Relaxed point defects in BeTe (F-43m)

Each is one defect in a periodic cell, named by the atoms that it adds and removes. Nearby atoms may have rearranged, and its site needn't be the most stable one. Unless it was free, the lattice is the bulk crystal's, which may come from another functional.

One Te vacancy (Be27Te26, charge -3, atomic moments summing to 0.4 μB), loosely relaxed in r2SCAN:
53
Lattice="-8.4887 0 8.4887 0 8.4887 8.4887 -8.4887 8.4887 0" pbc="T T T"
Be -7.735 9.499 2.073
Be -5.654 2.874 2.829
Be -8.497 5.743 2.837
Be -11.292 8.526 2.854
Te -9.793 9.939 4.128
Te -7.049 7.164 4.215
Te -4.242 4.289 4.253
Be -8.516 8.526 5.629
Be -2.844 2.83 5.669
Be -8.468 2.958 5.695
Be -11.315 5.743 5.657
Be -5.708 5.689 5.694
Be -14.129 8.511 5.684
Te -7.074 9.975 7.049
Te -7.068 4.307 7.104
Te -9.898 7.152 7.073
Te -4.237 7.156 7.058
Te -9.918 12.779 7.066
Te -12.891 9.916 7.229
Be -11.27 2.954 8.5
Be -14.133 5.735 8.467
Be -8.508 5.686 8.463
Be -2.866 5.695 8.531
Be -11.345 8.51 8.467
Be -5.661 8.555 8.488
Be -8.493 11.363 8.478
Be -16.828 8.713 8.599
Be -14.862 9.503 9.198
Te -9.854 4.294 9.901
Te -12.744 7.135 9.927
Te -7.074 7.153 9.901
Te -9.925 9.974 9.894
Te -4.223 9.974 9.899
Te -12.766 12.802 9.894
Te -7.074 12.809 9.897
Te -9.875 15.656 9.876
Be -14.268 8.706 11.168
Be -11.27 5.667 11.266
Be -8.487 8.557 11.311
Be -11.358 11.448 11.296
Be -14.12 14.181 11.338
Te -9.909 7.142 12.729
Te -12.749 9.992 12.705
Te -7.07 9.972 12.749
Te -15.563 12.79 12.679
Te -9.905 12.814 12.731
Te -12.734 15.642 12.729
Be -8.444 5.669 14.094
Be -11.314 8.608 14.135
Be -14.164 11.445 14.096
Te -9.882 9.99 15.57
Te -12.726 12.806 15.551
Te -15.594 15.623 15.563

One Be vacancy (Be26Te27, charge -2), relaxed in r2SCAN:
53
Lattice="-8.4887 0 8.4887 0 8.4887 8.4887 -8.4887 8.4887 0" pbc="T T T"
Te -4.248 4.252 4.243
Te -7.083 7.08 4.227
Te -9.907 9.904 4.234
Be -8.492 8.483 5.644
Be -5.673 5.67 5.666
Be -11.31 11.31 5.669
Te -7.078 4.237 7.073
Te -9.906 7.074 7.072
Te -4.235 7.079 7.076
Te -12.745 9.905 7.073
Te -7.077 9.904 7.074
Te -9.904 12.752 7.077
Be -8.49 5.639 8.489
Be -11.335 8.482 8.487
Be -5.648 8.48 8.49
Be -8.492 11.327 8.487
Be -14.18 11.283 8.552
Be -11.294 14.172 8.559
Te -9.905 4.239 9.903
Te -12.752 7.081 9.897
Te -7.076 7.074 9.906
Te -15.604 9.882 9.865
Te -9.906 9.904 9.901
Te -4.241 9.904 9.903
Te -12.735 12.729 9.901
Te -7.083 12.754 9.896
Te -9.891 15.596 9.88
Be -11.313 5.67 11.307
Be -8.491 8.482 11.333
Be -14.189 8.555 11.28
Be -16.916 11.283 11.288
Be -11.33 11.316 11.331
Be -5.674 11.312 11.306
Be -14.14 14.127 11.327
Be -8.565 14.175 11.286
Be -11.298 16.907 11.294
Te -9.902 7.078 12.746
Te -12.736 9.898 12.733
Te -7.076 9.904 12.74
Te -15.567 12.731 12.73
Te -9.903 12.73 12.735
Te -12.736 15.563 12.733
Be -14.139 11.318 14.137
Be -11.329 14.127 14.139
Be -11.283 8.552 14.185
Be -8.554 11.279 14.179
Be -16.909 14.172 14.177
Be -14.174 16.906 14.172
Te -9.868 9.876 15.6
Te -12.735 12.73 15.565
Te -15.587 15.595 15.581
Be -11.29 11.281 16.914
Be -14.181 14.174 16.905

One Be vacancy (Be26Te27, charge -1, atomic moments summing to 0.7 μB), relaxed in r2SCAN:
53
Lattice="-8.4887 0 8.4887 0 8.4887 8.4887 -8.4887 8.4887 0" pbc="T T T"
Be -2.811 0.007 2.808
Te -4.248 4.251 4.242
Te -7.075 7.078 4.238
Te -9.899 9.909 4.238
Be -8.489 8.482 5.649
Be -5.683 0.007 5.681
Be -2.833 2.824 5.657
Be -5.672 5.663 5.667
Te -7.082 4.239 7.077
Te -9.906 7.078 7.073
Te -4.245 7.078 7.07
Te -12.741 9.91 7.081
Te -7.075 9.908 7.07
Te -9.91 12.73 7.07
Be -8.491 5.648 8.489
Be -11.33 8.482 8.49
Be -5.654 8.483 8.486
Be -14.185 11.296 8.545
Be -8.491 11.318 8.489
Be -11.315 14.155 8.51
Te -9.902 4.239 9.898
Te -12.741 7.079 9.905
Te -7.076 7.078 9.903
Te -15.599 9.871 9.871
Te -9.91 9.907 9.904
Te -4.244 9.908 9.895
Te -12.739 12.731 9.906
Te -7.074 12.732 9.904
Te -9.924 15.53 9.918
Be -11.312 5.663 11.308
Be -8.494 8.483 11.326
Be -14.181 8.552 11.288
Be -16.921 11.297 11.285
Be -11.332 11.32 11.331
Be -5.662 11.312 11.318
Be -14.15 14.14 11.318
Be -8.517 14.155 11.312
Te -9.909 7.078 12.735
Te -12.736 9.9 12.732
Te -7.084 9.909 12.736
Te -15.561 12.732 12.73
Te -9.909 12.733 12.736
Te -12.737 15.559 12.732
Be -14.137 11.32 14.137
Be -11.321 14.141 14.147
Be -11.292 8.549 14.177
Be -8.551 11.293 14.183
Be -16.957 14.155 14.153
Te -15.55 15.53 15.544
Te -9.876 9.868 15.594
Te -12.732 12.733 15.559
Be -11.286 11.293 16.921
Be -14.157 14.156 16.954

One interstitial Te atom (Be27Te28, charge -2), loosely relaxed in r2SCAN:
55
Lattice="-8.4887 0 8.4887 0 8.4887 8.4887 -8.4887 8.4887 0" pbc="T T T"
Be -2.723 2.692 0.072
Be -5.892 5.824 0.169
Be -0.124 2.773 2.681
Be -11.14 8.499 2.793
Be -8.616 5.763 2.913
Te -4.252 4.268 4.119
Te -7.102 7.135 4.248
Te -9.874 9.92 4.23
Be -5.863 11.143 5.423
Be -11.153 5.838 5.511
Be -5.646 0.074 5.591
Be -2.866 2.853 5.576
Be -5.661 5.639 5.576
Be -0.062 5.612 5.594
Be -8.475 8.529 5.723
Te -7.051 4.263 7.043
Te -4.261 7.043 7.014
Te -9.968 12.743 7.038
Te -9.885 7.108 7.113
Te -7.062 9.918 7.127
Te -12.748 9.974 7.055
Be -5.648 2.877 8.508
Be -8.412 5.701 8.499
Be -2.861 5.656 8.492
Be -5.644 8.414 8.504
Be -11.336 8.544 8.466
Be -8.538 11.37 8.493
Te -4.724 12.332 8.504
Te -9.877 4.267 9.811
Te -15.604 9.894 9.814
Te -9.876 15.585 9.831
Te -7.015 7.047 9.946
Te -12.759 7.167 9.873
Te -4.081 9.651 9.915
Te -9.9 9.907 9.895
Te -12.714 12.752 9.971
Te -7.39 12.893 10.012
Be -5.38 11.598 10.725
Be -11.318 5.682 11.233
Be -14.18 8.491 11.256
Be -8.427 8.492 11.29
Be -11.304 11.31 11.321
Be -13.814 13.862 11.891
Te -12.775 9.824 12.643
Te -15.85 12.601 12.59
Te -9.909 7.087 12.667
Te -7.036 9.954 12.655
Te -9.864 12.76 12.723
Te -12.554 15.846 12.679
Be -11.349 8.457 14.079
Be -8.436 11.31 14.079
Te -13.11 13.105 14.082
Te -9.927 9.934 15.437
Te -15.567 15.559 15.445
Be -8.499 8.483 16.829

One interstitial Te atom (Be27Te28, charge -1, atomic moments summing to 0.5 μB), loosely relaxed in r2SCAN:
55
Lattice="-8.4887 0 8.4887 0 8.4887 8.4887 -8.4887 8.4887 0" pbc="T T T"
Be -2.734 2.711 0.133
Be -5.84 5.786 0.25
Be -0.102 2.793 2.693
Be -11.162 8.529 2.771
Be -8.57 5.726 2.886
Te -4.244 4.255 4.178
Te -7.086 7.116 4.235
Te -9.869 9.925 4.224
Be -11.119 5.853 5.423
Be -2.828 2.844 5.613
Be -0.023 5.623 5.615
Be -5.652 5.661 5.607
Be -14.096 8.5 5.622
Be -8.47 8.514 5.685
Te -7.056 4.263 7.041
Te -4.243 7.073 7.038
Te -9.889 7.102 7.063
Te -12.723 9.937 7.052
Te -7.068 9.918 7.06
Te -9.919 12.739 7.058
Te -4.709 12.317 8.27
Be -5.65 2.848 8.477
Be -8.451 5.677 8.461
Be -2.837 5.66 8.476
Be -11.322 8.507 8.462
Be -5.636 8.47 8.479
Be -8.494 11.344 8.491
Te -9.887 4.278 9.825
Te -15.591 9.9 9.828
Te -9.868 15.586 9.835
Te -12.733 7.143 9.906
Te -7.037 7.064 9.908
Te -9.897 9.902 9.884
Te -12.729 12.752 9.911
Te -4.164 9.749 9.974
Te -7.273 12.799 10.056
Be -5.638 11.319 11.224
Be -11.314 5.669 11.263
Be -14.166 8.496 11.268
Be -8.467 8.482 11.297
Be -11.311 11.328 11.302
Be -14.078 14.12 11.438
Te -15.796 12.675 12.55
Te -12.75 9.855 12.638
Te -12.602 15.801 12.591
Te -9.906 7.084 12.704
Te -7.06 9.909 12.719
Te -9.856 12.745 12.694
Be -14.316 11.202 13.851
Be -11.342 8.487 14.099
Be -8.472 11.328 14.119
Te -13.072 13.182 14.164
Te -9.934 9.937 15.489
Te -15.543 15.543 15.503
Be -8.483 8.486 16.855

One interstitial Be atom (Be28Te27, charge +1, atomic moments summing to 0.5 μB), loosely relaxed in r2SCAN:
55
Lattice="-8.4887 0 8.4887 0 8.4887 8.4887 -8.4887 8.4887 0" pbc="T T T"
Be -0.1 0.062 0.113
Be -2.76 2.735 0.076
Be -5.672 5.667 0.054
Be -2.724 0.065 2.742
Be -0.076 2.73 2.762
Be -5.657 2.826 2.839
Be -2.832 5.65 2.84
Be -8.48 5.668 2.841
Be -5.67 8.481 2.833
Te -4.25 4.251 4.241
Te -7.06 7.073 4.251
Te -9.905 9.906 4.256
Be -5.659 0.008 5.661
Be -8.488 2.829 5.659
Be -2.842 2.835 5.657
Be -5.661 5.645 5.673
Be -11.268 5.667 5.651
Be -0.049 5.664 5.671
Be -8.481 8.472 5.653
Be -2.833 8.484 5.67
Be -5.662 11.266 5.661
Te -7.085 4.236 7.081
Te -9.904 7.085 7.079
Te -4.247 7.084 7.072
Te -12.732 9.908 7.074
Te -7.079 9.903 7.07
Te -9.908 12.729 7.08
Be -5.654 2.833 8.486
Be -8.479 5.657 8.483
Be -2.839 5.659 8.478
Be -11.322 8.491 8.496
Be -5.657 8.481 8.483
Be -8.485 11.317 8.495
Te -9.9 4.249 9.899
Te -12.733 7.077 9.914
Te -7.077 7.086 9.905
Te -15.563 9.913 9.9
Te -9.906 9.913 9.903
Te -4.247 9.898 9.908
Te -12.725 12.738 9.904
Te -7.077 12.739 9.917
Te -9.912 15.553 9.906
Be -5.656 5.662 11.277
Be -8.493 8.495 11.319
Be -11.319 11.312 11.323
Te -9.908 7.085 12.734
Te -12.74 9.899 12.735
Te -7.075 9.905 12.736
Te -15.595 12.724 12.711
Te -9.899 12.74 12.724
Te -12.714 15.584 12.712
Be -14.155 14.137 14.149
Te -9.898 9.904 15.569
Te -12.71 12.729 15.591
Te -15.589 15.589 15.586

Te in place of one Be atom (Be26Te28, charge +2), loosely relaxed in r2SCAN:
54
Lattice="-8.4887 0 8.4887 0 8.4887 8.4887 -8.4887 8.4887 0" pbc="T T T"
Be -2.867 2.852 0.079
Be -5.675 2.882 2.816
Be -2.84 5.66 2.829
Be -2.927 0.078 2.922
Be -0.071 2.874 2.884
Be -8.482 5.622 2.892
Be -5.612 8.405 2.877
Te -4.244 4.263 4.237
Te -7.094 7.086 4.255
Te -9.922 9.927 4.263
Be -5.567 0.082 5.562
Be -8.404 2.854 5.621
Be -5.657 5.655 5.645
Be -2.868 8.38 5.622
Be -2.823 2.876 5.667
Be -11.295 5.649 5.681
Be -8.501 8.501 5.672
Be -5.666 11.295 5.675
Te -7.074 4.263 7.075
Te -9.9 7.078 7.075
Te -4.269 7.075 7.088
Te -12.712 9.925 7.061
Te -7.081 9.911 7.078
Te -9.891 12.786 7.09
Be -5.607 2.875 8.416
Be -14.086 5.62 8.492
Be -2.899 5.618 8.471
Be -8.492 5.667 8.493
Be -11.302 8.497 8.479
Be -5.675 8.498 8.497
Be -8.49 11.33 8.484
Te -8.448 16.879 8.531
Te -9.907 4.255 9.907
Te -12.726 7.085 9.882
Te -7.075 7.078 9.9
Te -9.899 9.918 9.894
Te -4.274 9.926 9.92
Te -12.75 12.711 9.912
Te -7.099 12.793 9.879
Te -15.367 10.131 10.098
Te -10.254 15.364 10.224
Be -5.679 5.652 11.296
Be -8.484 8.496 11.296
Be -11.304 11.295 11.313
Te -9.887 7.076 12.713
Te -12.723 9.897 12.746
Te -7.062 9.921 12.7
Te -15.551 12.713 12.716
Te -12.736 15.52 12.733
Te -9.903 12.701 12.764
Be -8.507 5.616 14.082
Te -15.243 15.367 15.212
Te -10.053 10.052 15.408
Te -12.702 12.701 15.561

Te in place of one Be atom (Be26Te28, charge +1, atomic moments summing to 0.6 μB), relaxed in r2SCAN:
54
Lattice="-8.4887 0 8.4887 0 8.4887 8.4887 -8.4887 8.4887 0" pbc="T T T"
Be -2.817 2.807 0.024
Te -8.123 8.049 0.362
Be -2.957 0.09 2.9
Be -0.078 2.892 2.87
Be -5.59 8.482 2.899
Te -4.267 4.291 4.22
Te -7.109 7.108 4.23
Te -9.937 9.935 4.248
Be -5.588 0.093 5.531
Be -2.844 2.89 5.644
Be -5.68 5.682 5.639
Be -8.466 2.806 5.673
Be -11.307 5.636 5.67
Be -2.807 8.449 5.682
Be -8.51 8.507 5.661
Be -5.648 11.294 5.671
Te -12.727 9.936 7.041
Te -7.084 4.27 7.058
Te -9.913 7.085 7.064
Te -4.272 7.089 7.073
Te -7.093 9.921 7.07
Te -9.908 12.793 7.071
Be -5.617 2.896 8.408
Be -2.922 5.624 8.46
Be -8.498 5.668 8.481
Be -11.317 8.506 8.467
Be -5.682 8.5 8.487
Be -8.503 11.339 8.474
Te -9.918 4.268 9.895
Te -12.746 7.107 9.869
Te -7.085 7.082 9.893
Te -9.908 9.921 9.885
Te -4.29 9.944 9.899
Te -12.751 12.713 9.912
Te -7.116 12.807 9.86
Te -15.331 10.195 10.129
Te -10.31 15.349 10.227
Be -11.337 5.681 11.297
Be -5.69 5.653 11.289
Be -8.491 8.5 11.297
Be -11.307 11.295 11.33
Be -5.693 11.384 11.284
Be -8.535 14.103 11.39
Te -9.904 7.088 12.707
Te -7.079 9.945 12.687
Te -15.555 12.713 12.718
Te -12.75 15.529 12.718
Te -12.687 9.894 12.779
Te -9.904 12.68 12.784
Be -8.518 5.625 14.059
Te -15.233 15.351 15.161
Te -9.961 9.965 15.508
Te -12.681 12.679 15.561
Be -14.072 14.099 16.934

Be in place of one Te atom (Be28Te26, charge +4), loosely relaxed in r2SCAN:
54
Lattice="-8.4887 0 8.4887 0 8.4887 8.4887 -8.4887 8.4887 0" pbc="T T T"
Be -0.217 3.226 3.028
Be -5.262 8.268 3.047
Be -8.995 7.959 3.347
Te -4.221 4.263 4.2
Te -6.99 7.083 4.234
Te -9.883 9.964 4.206
Be -11.289 5.695 5.62
Be -2.926 2.923 5.749
Be -5.537 5.538 5.768
Be -8.421 8.544 5.767
Te -9.871 7.111 7.04
Te -4.221 7.122 7.043
Te -9.869 12.753 7.041
Te -7.094 4.243 7.062
Te -12.726 9.871 7.054
Te -7.022 9.965 7.062
Be -0.229 8.273 8.078
Be -5.356 3.115 8.178
Be -2.937 5.545 8.365
Be -8.439 5.726 8.473
Be -11.244 8.53 8.482
Be -5.65 8.506 8.473
Be -8.469 11.329 8.475
Te -9.898 4.3 9.821
Te -12.699 7.097 9.829
Te -4.242 9.967 9.837
Te -9.896 15.583 9.822
Te -7.054 7.121 9.868
Te -9.861 9.934 9.87
Te -12.729 12.735 9.914
Te -7.028 12.748 9.85
Be -2.953 8.543 11.241
Be -11.284 5.699 11.298
Be -5.655 5.729 11.257
Be -8.461 8.515 11.28
Be -11.243 11.32 11.264
Be -5.652 11.326 11.291
Be -8.433 14.044 11.254
Te -9.877 7.112 12.689
Te -7.057 9.936 12.679
Te -12.695 9.98 12.704
Te -15.497 12.784 12.705
Te -9.876 12.771 12.695
Te -12.714 15.598 12.691
Be -8.481 5.696 14.095
Be -11.278 8.507 14.092
Be -5.665 8.531 14.059
Be -14.119 11.349 14.141
Be -8.446 11.32 14.066
Te -9.894 9.979 15.506
Te -12.707 12.788 15.518
Te -15.507 15.586 15.507
Be -11.326 11.352 16.932
Be -14.132 14.151 16.944

Be in place of one Te atom (Be28Te26, charge -4), loosely relaxed in r2SCAN:
54
Lattice="-8.4887 0 8.4887 0 8.4887 8.4887 -8.4887 8.4887 0" pbc="T T T"
Be -5.623 2.801 2.864
Be -8.462 5.658 2.914
Be -11.247 8.435 2.874
Te -7.064 7.121 4.205
Te -4.236 4.264 4.253
Te -9.859 9.88 4.275
Be -5.725 5.699 5.615
Be -11.273 5.595 5.705
Be -14.097 8.435 5.736
Be -8.466 8.399 5.663
Be -11.307 11.269 5.667
Be -8.458 2.799 5.761
Te -6.986 4.191 7.126
Te -9.851 7.011 7.119
Te -4.226 7.079 7.062
Te -12.692 9.88 7.12
Te -7.046 9.884 7.095
Te -9.885 12.73 7.095
Be -11.216 2.799 8.514
Be -8.448 5.539 8.522
Be -14.056 5.663 8.509
Be -11.308 8.392 8.508
Be -5.625 8.453 8.512
Be -8.458 11.297 8.518
Be -11.307 14.149 8.549
Be -16.621 8.636 8.845
Be -14.289 10.996 8.79
Be -7.797 2.149 9.164
Te -7.035 7.03 9.943
Te -12.759 7.113 9.914
Te -9.881 9.88 9.925
Te -4.198 9.873 9.939
Te -12.706 12.681 9.913
Te -7.035 12.722 9.932
Te -9.845 15.55 9.929
Te -9.852 4.197 9.985
Be -15.214 9.609 10.262
Be -16.689 11.008 11.159
Be -11.355 5.693 11.255
Be -8.46 8.458 11.351
Be -11.324 11.289 11.397
Be -14.102 14.058 11.357
Te -9.905 7.078 12.747
Te -12.805 9.887 12.652
Te -7.03 9.87 12.783
Te -15.551 12.686 12.751
Te -9.857 12.688 12.779
Te -12.694 15.516 12.772
Be -11.366 8.587 14.094
Be -14.068 11.288 14.129
Be -16.916 14.146 14.16
Te -9.849 9.841 15.615
Te -12.689 12.683 15.606
Te -15.538 15.55 15.62

Be in place of one Te atom (Be28Te26, charge +3, atomic moments summing to 0.4 μB), loosely relaxed in r2SCAN:
54
Lattice="-8.4887 0 8.4887 0 8.4887 8.4887 -8.4887 8.4887 0" pbc="T T T"
Be -8.447 8.669 2.736
Be -0.125 2.955 2.941
Be -5.355 8.292 3.02
Te -4.235 4.273 4.195
Te -7.09 7.132 4.194
Te -9.941 9.915 4.267
Be -11.308 5.672 5.641
Be -2.93 2.949 5.742
Be -5.546 5.607 5.712
Be -8.484 8.516 5.744
Te -7.085 4.28 7.029
Te -4.229 7.135 7.042
Te -9.896 7.078 7.073
Te -12.736 9.881 7.064
Te -7.057 9.934 7.063
Te -9.875 12.758 7.051
Be -5.368 3.132 8.183
Be -0.186 8.31 8.214
Be -2.908 5.598 8.359
Be -8.456 5.693 8.492
Be -11.264 8.513 8.493
Be -5.664 8.506 8.482
Be -8.478 11.319 8.48
Te -9.871 4.233 9.855
Te -12.703 7.078 9.851
Te -7.06 7.101 9.879
Te -9.873 9.92 9.882
Te -4.247 9.936 9.87
Te -7.058 12.743 9.874
Te -12.709 12.76 9.908
Te -9.889 15.594 9.901
Be -11.265 5.667 11.299
Be -5.674 5.693 11.28
Be -8.469 8.497 11.29
Be -2.93 8.513 11.3
Be -11.26 11.314 11.276
Be -5.663 11.319 11.294
Be -8.467 14.075 11.285
Te -9.877 7.092 12.7
Te -7.062 9.92 12.692
Te -12.702 9.961 12.713
Te -15.529 12.721 12.691
Te -9.894 12.752 12.714
Te -12.742 15.566 12.718
Be -8.48 5.667 14.093
Be -11.273 8.501 14.101
Be -5.676 8.51 14.087
Be -14.138 11.329 14.148
Be -8.453 11.315 14.082
Te -9.887 9.961 15.528
Te -12.72 12.757 15.536
Te -15.527 15.571 15.533
Be -11.327 11.332 16.953
Be -14.141 14.134 16.96

Be in place of one Te atom (Be28Te26, charge -3, atomic moments summing to 0.4 μB), loosely relaxed in r2SCAN:
54
Lattice="-8.4887 0 8.4887 0 8.4887 8.4887 -8.4887 8.4887 0" pbc="T T T"
Be -5.621 2.799 2.862
Be -8.463 5.652 2.913
Be -11.251 8.44 2.882
Te -7.061 7.098 4.223
Te -4.222 4.245 4.263
Te -9.851 9.879 4.279
Be -5.7 5.682 5.635
Be -8.465 2.795 5.733
Be -11.271 5.598 5.699
Be -14.097 8.441 5.723
Be -8.462 8.394 5.669
Be -11.294 11.268 5.682
Te -7.005 4.185 7.129
Te -9.858 7.016 7.117
Te -4.224 7.067 7.081
Te -12.696 9.876 7.125
Te -7.051 9.877 7.094
Te -9.875 12.725 7.095
Be -11.246 2.795 8.506
Be -14.063 5.648 8.515
Be -8.455 5.571 8.519
Be -11.3 8.397 8.515
Be -5.63 8.458 8.51
Be -8.452 11.293 8.521
Be -11.287 14.141 8.546
Be -14.258 11.047 8.743
Be -16.693 8.644 8.774
Be -7.791 2.161 9.174
Te -7.036 7.033 9.935
Te -12.746 7.095 9.91
Te -9.873 9.879 9.928
Te -4.198 9.868 9.939
Te -12.707 12.693 9.915
Te -7.038 12.717 9.942
Te -9.842 15.56 9.934
Te -9.845 4.181 9.966
Be -15.219 9.64 10.247
Be -16.72 11.043 11.202
Be -11.335 5.679 11.274
Be -8.461 8.454 11.346
Be -11.32 11.285 11.385
Be -14.107 14.07 11.359
Te -12.794 9.893 12.665
Te -9.895 7.067 12.752
Te -7.036 9.872 12.774
Te -15.548 12.69 12.757
Te -9.864 12.684 12.773
Te -12.694 15.518 12.771
Be -11.366 8.552 14.099
Be -14.076 11.282 14.141
Be -16.914 14.143 14.176
Te -9.855 9.845 15.609
Te -12.69 12.688 15.595
Te -15.527 15.559 15.624

One interstitial Be atom (Be65Te64, charge +2), relaxed in r2SCAN:
129
Lattice="-11.3183 0 11.3183 0 11.3183 11.3183 -11.3183 11.3183 0" pbc="T T T"
Be -2.825 2.817 0.016
Be -0.105 0.097 0.104
Be -5.538 5.532 0.122
Be -8.487 8.485 0.086
Be -2.83 0.009 2.83
Be -5.644 2.817 2.835
Be -0.016 2.817 2.824
Be -2.831 5.634 2.829
Be -8.484 5.659 2.848
Be -11.316 8.49 2.846
Be -5.663 8.481 2.849
Be -8.493 11.31 2.847
Te -4.243 4.238 4.242
Te -7.073 7.072 4.25
Te -9.904 9.902 4.248
Te -12.735 12.731 4.242
Be -0.124 5.532 5.536
Be -5.556 0.097 5.555
Be -2.836 2.816 5.644
Be -8.484 2.843 5.661
Be -11.316 5.66 5.662
Be -5.659 5.652 5.659
Be -14.132 8.491 5.661
Be -8.489 8.485 5.666
Be -2.85 8.481 5.662
Be -11.319 11.312 5.659
Be -5.665 11.314 5.665
Be -8.495 14.126 5.665
Te -7.074 4.247 7.074
Te -9.904 7.072 7.073
Te -4.251 7.072 7.073
Te -12.73 9.902 7.074
Te -7.074 9.901 7.073
Te -15.56 12.733 7.084
Te -9.904 12.725 7.074
Te -12.748 15.546 7.082
Be -8.49 0.086 8.488
Be -11.317 2.843 8.493
Be -5.661 2.843 8.484
Be -14.13 5.659 8.493
Be -8.489 5.662 8.489
Be -2.847 5.659 8.484
Be -16.893 8.485 8.491
Be -11.312 8.485 8.488
Be -5.667 8.485 8.489
Be -0.086 8.486 8.486
Be -14.131 11.311 8.485
Be -8.489 11.305 8.489
Be -2.848 11.311 8.492
Be -11.313 14.127 8.483
Be -5.665 14.127 8.495
Be -8.489 16.893 8.489
Te -9.905 4.247 9.904
Te -12.729 7.072 9.904
Te -7.074 7.072 9.903
Te -15.555 9.908 9.911
Te -9.905 9.901 9.904
Te -4.249 9.902 9.903
Te -18.386 12.741 9.91
Te -12.734 12.734 9.901
Te -7.074 12.725 9.903
Te -15.562 15.561 9.903
Te -9.909 15.555 9.909
Te -12.742 18.386 9.909
Be -8.494 2.843 11.316
Be -11.32 5.652 11.319
Be -5.662 5.66 11.315
Be -14.129 8.481 11.315
Be -8.488 8.485 11.311
Be -2.846 8.491 11.316
Be -16.973 11.319 11.323
Be -11.313 11.314 11.312
Be -5.659 11.313 11.319
Be -14.149 14.143 11.317
Be -8.483 14.126 11.313
Be -11.323 16.97 11.322
Te -12.736 4.238 12.735
Te -15.552 7.084 12.744
Te -9.905 7.072 12.727
Te -18.385 9.909 12.741
Te -12.732 9.905 12.731
Te -7.075 9.902 12.729
Te -21.212 12.733 12.737
Te -15.563 12.729 12.733
Te -9.903 12.734 12.733
Te -4.243 12.731 12.735
Te -7.083 15.547 12.747
Te -18.392 15.561 12.734
Te -12.732 15.56 12.731
Te -15.561 18.391 12.734
Te -9.91 18.385 12.741
Te -12.742 21.214 12.741
Be -8.494 5.659 14.13
Be -11.316 8.481 14.127
Be -5.661 8.49 14.131
Be -14.148 11.312 14.148
Be -8.486 11.311 14.13
Be -16.979 14.143 14.147
Be -11.318 14.144 14.148
Be -14.148 16.973 14.148
Te -12.747 7.083 15.55
Te -21.214 15.547 15.549
Te -15.565 9.905 15.564
Te -9.913 9.909 15.553
Te -18.394 12.733 15.562
Te -12.734 12.729 15.562
Te -7.085 12.733 15.558
Te -15.565 15.56 15.564
Te -9.905 15.561 15.561
Te -18.387 18.385 15.554
Te -12.735 18.392 15.561
Te -15.556 21.213 15.555
Be -8.491 8.486 16.89
Be -11.324 11.319 16.972
Be -14.148 14.144 16.978
Be -16.974 16.969 16.973
Te -12.742 9.909 18.384
Te -15.563 12.734 18.394
Te -9.912 12.742 18.384
Te -18.388 15.555 18.387
Te -12.735 15.561 18.391
Te -21.232 18.385 18.382
Te -15.556 18.386 18.386
Te -18.389 21.227 18.388
Be -19.81 19.799 19.806
Te -12.738 12.734 21.211
Te -15.549 15.547 21.213
Te -18.383 18.384 21.232
Te -21.227 21.228 21.226
